Relaxed surfaces of AgCu2AsTe4 (I-42m)

Miller indices refer to the conventional cell with roughly a = 6.2 Å, c = 12.0 Å. A slab's termination, or an adsorbate's site, needn't be the most stable one. Unless it was free, the lattice is the bulk crystal's, which may come from another functional.

A (102) slab (4 Ag, 4 As, 8 Cu and 16 Te atoms), relaxed in r2SCAN with the first 16 atoms held:
32
Lattice="6.1639 0 0 0 17.0627 0 0 0 21.0732" pbc="T T F"
Te 4.577 12.633 9.331
Te 4.669 4.035 9.395
Cu 3.082 2.039 9.471
Ag 3.082 6.305 9.471
Te 4.669 8.575 9.548
Cu 3.082 10.57 9.471
As 3.082 14.836 9.471
Te 4.577 17.039 9.612
Te 1.495 1.875 11.462
Te 1.587 10.339 11.525
As 0 4.078 11.602
Cu 0 8.344 11.602
Ag 0 12.609 11.602
Cu 0 16.875 11.602
Te 1.495 6.281 11.742
Te 1.587 14.879 11.679
Te 1.533 6.6 7.152
Te 1.817 2.47 7.297
As 6.017 8.606 7.269
Te 1.708 14.826 7.286
Te 1.562 10.588 7.418
Ag 0.597 0.177 7.944
Cu 0.451 12.761 7.93
Cu 0.514 4.497 7.987
Ag 3.679 1.674 13.129
Cu 3.533 6.152 13.143
Cu 3.596 14.417 13.086
Te 4.644 8.326 13.655
Te 4.79 4.088 13.787
As 2.935 10.308 13.804
Te 4.899 16.444 13.776
Te 4.615 12.314 13.921

A (102) slab with H added as an adsorbate (4 Ag, 4 As, 8 Cu, 1 H and 16 Te atoms), relaxed in r2SCAN with the first 16 atoms held:
33
Lattice="6.1639 0 0 0 17.0627 0 0 0 21.0732" pbc="T T F"
Te 1.533 6.6 5.902
Te 1.817 2.47 6.047
As 6.017 8.606 6.019
Te 1.708 14.826 6.036
Te 1.562 10.588 6.168
Ag 0.597 0.177 6.694
Cu 0.514 4.497 6.737
Cu 0.451 12.761 6.68
Te 4.669 4.035 8.145
Te 4.577 12.633 8.081
Cu 3.082 2.039 8.221
Ag 3.082 6.305 8.221
Cu 3.082 10.57 8.221
As 3.082 14.836 8.221
Te 4.669 8.575 8.298
Te 4.577 17.039 8.362
Te 1.493 1.866 10.286
As 0.108 4.18 10.33
Te 1.599 10.493 10.272
Cu 6.152 8.535 10.403
Te 1.557 14.857 10.422
Cu 6.115 16.86 10.409
Te 1.527 6.477 10.482
Ag 5.943 12.637 10.501
Cu 3.568 6.253 11.858
Cu 3.513 14.397 11.911
Ag 3.573 2.071 12.002
Te 4.618 8.449 12.433
Te 4.611 16.618 12.469
Te 4.97 4.297 12.571
As 2.84 10.362 12.609
Te 4.526 12.363 12.854
H 5.714 16.565 13.722

A (102) slab with H added as an adsorbate (4 Ag, 4 As, 8 Cu, 1 H and 16 Te atoms), relaxed in r2SCAN with the first 16 atoms held:
33
Lattice="6.1639 0 0 0 17.0627 0 0 0 21.0732" pbc="T T F"
Te 1.533 6.6 5.902
Te 1.817 2.47 6.047
As 6.017 8.606 6.019
Te 1.708 14.826 6.036
Te 1.562 10.588 6.168
Ag 0.597 0.177 6.694
Cu 0.514 4.497 6.737
Cu 0.451 12.761 6.68
Te 4.669 4.035 8.145
Te 4.577 12.633 8.081
Cu 3.082 2.039 8.221
Ag 3.082 6.305 8.221
Cu 3.082 10.57 8.221
As 3.082 14.836 8.221
Te 4.669 8.575 8.298
Te 4.577 17.039 8.362
Te 1.525 1.839 10.311
As 0.11 4.128 10.32
Te 1.513 10.459 10.263
Te 1.566 15.119 10.37
Te 1.484 6.436 10.476
Cu 6.082 8.464 10.459
Ag 6.037 12.743 10.489
Cu 5.93 17.006 10.498
Cu 3.664 15.718 11.553
Ag 3.903 1.379 11.754
Cu 3.523 6.08 11.83
As 3.203 10.568 12.285
Te 4.792 3.994 12.428
Te 4.526 8.312 12.455
Te 4.698 13.668 12.736
Te 5.565 16.429 12.984
H 2.163 10.2 13.334

A (102) slab (4 Ag, 4 As, 8 Cu and 16 Te atoms), relaxed in r2SCAN with the first 16 atoms held:
32
Lattice="6.1639 0 0 0 17.0627 0 0 0 21.0732" pbc="T T F"
Te 1.533 6.6 5.902
Te 1.817 2.47 6.047
As 6.017 8.606 6.019
Te 1.708 14.826 6.036
Te 1.562 10.588 6.168
Ag 0.597 0.177 6.694
Cu 0.514 4.497 6.737
Cu 0.451 12.761 6.68
Te 4.669 4.035 8.145
Te 4.577 12.633 8.081
Cu 3.082 2.039 8.221
Ag 3.082 6.305 8.221
Cu 3.082 10.57 8.221
As 3.082 14.836 8.221
Te 4.669 8.575 8.298
Te 4.577 17.039 8.362
Te 1.564 1.859 10.333
As 0.12 4.154 10.319
Te 1.592 10.483 10.265
Cu 6.138 8.532 10.404
Te 1.464 14.962 10.403
Te 1.497 6.474 10.479
Ag 5.983 12.634 10.471
Cu 6.025 16.998 10.494
Cu 3.57 6.25 11.817
Ag 3.898 1.617 11.86
Cu 3.43 14.517 11.853
Te 4.816 4.164 12.437
Te 4.607 8.451 12.432
As 2.838 10.39 12.594
Te 4.965 16.355 12.691
Te 4.479 12.443 12.772

A (102) slab with Cl added as an adsorbate (4 Ag, 4 As, 1 Cl, 8 Cu and 16 Te atoms), relaxed in r2SCAN with the first 16 atoms held:
33
Lattice="6.1639 0 0 0 17.0627 0 0 0 21.0732" pbc="T T F"
Te 1.533 6.6 5.902
Te 1.817 2.47 6.047
As 6.017 8.606 6.019
Te 1.708 14.826 6.036
Te 1.562 10.588 6.168
Ag 0.597 0.177 6.694
Cu 0.514 4.497 6.737
Cu 0.451 12.761 6.68
Te 4.669 4.035 8.145
Te 4.577 12.633 8.081
Cu 3.082 2.039 8.221
Ag 3.082 6.305 8.221
Cu 3.082 10.57 8.221
As 3.082 14.836 8.221
Te 4.669 8.575 8.298
Te 4.577 17.039 8.362
Te 1.518 1.838 10.308
As 0.104 4.129 10.32
Te 1.513 10.451 10.259
Te 1.562 15.108 10.367
Te 1.473 6.443 10.477
Cu 6.06 8.478 10.476
Ag 6.038 12.733 10.49
Cu 5.927 16.997 10.501
Cu 3.652 15.685 11.572
Ag 3.895 1.353 11.743
Cu 3.516 6.089 11.827
As 3.206 10.584 12.301
Te 4.763 3.984 12.41
Te 4.516 8.312 12.476
Te 4.709 13.645 12.743
Te 5.559 16.415 12.984
Cl 1.798 10.391 13.977

A (102) slab with Cl added as an adsorbate (4 Ag, 4 As, 1 Cl, 8 Cu and 16 Te atoms), relaxed in r2SCAN with the first 16 atoms held:
33
Lattice="6.1639 0 0 0 17.0627 0 0 0 21.0732" pbc="T T F"
Te 1.533 6.6 5.902
Te 1.817 2.47 6.047
As 6.017 8.606 6.019
Te 1.708 14.826 6.036
Te 1.562 10.588 6.168
Ag 0.597 0.177 6.694
Cu 0.514 4.497 6.737
Cu 0.451 12.761 6.68
Te 4.669 4.035 8.145
Te 4.577 12.633 8.081
Cu 3.082 2.039 8.221
Ag 3.082 6.305 8.221
Cu 3.082 10.57 8.221
As 3.082 14.836 8.221
Te 4.669 8.575 8.298
Te 4.577 17.039 8.362
Te 1.537 10.459 10.221
As 0.134 4.158 10.309
Te 1.602 1.915 10.356
Cu 6.077 8.511 10.44
Cu 5.978 0.068 10.469
Te 1.496 6.488 10.498
Ag 5.947 12.582 10.478
Te 1.264 14.922 10.911
Cu 3.597 6.256 11.829
Ag 4.01 1.432 11.993
Te 4.812 4.113 12.413
Te 4.529 8.535 12.459
Cu 3.287 15.02 12.472
As 2.712 10.465 12.578
Te 4.245 12.642 12.64
Te 5.604 16.097 12.755
Cl 2.694 16.83 13.733

A (102) slab (4 Ag, 4 As, 8 Cu and 16 Te atoms), relaxed in r2SCAN with the first 16 atoms held:
32
Lattice="6.1639 0 0 0 17.0627 0 0 0 21.0732" pbc="T T F"
Te 1.533 6.6 5.902
Te 1.817 2.47 6.047
As 6.017 8.606 6.019
Te 1.708 14.826 6.036
Te 1.562 10.588 6.168
Ag 0.597 0.177 6.694
Cu 0.514 4.497 6.737
Cu 0.451 12.761 6.68
Te 4.669 4.035 8.145
Te 4.577 12.633 8.081
Cu 3.082 2.039 8.221
Ag 3.082 6.305 8.221
Cu 3.082 10.57 8.221
As 3.082 14.836 8.221
Te 4.669 8.575 8.298
Te 4.577 17.039 8.362
Te 1.53 1.836 10.317
As 0.115 4.117 10.33
Cu 0.068 8.403 10.296
Te 1.555 10.502 10.305
Te 1.527 15.096 10.354
Te 1.552 6.387 10.526
Ag 5.998 12.728 10.524
Cu 5.918 17.004 10.506
Cu 3.605 15.691 11.586
Ag 3.892 1.379 11.786
Cu 3.655 6.158 11.805
As 3.383 10.668 12.106
Te 4.627 8.452 12.337
Te 4.826 4.014 12.449
Te 4.616 13.603 12.738
Te 5.523 16.4 12.977
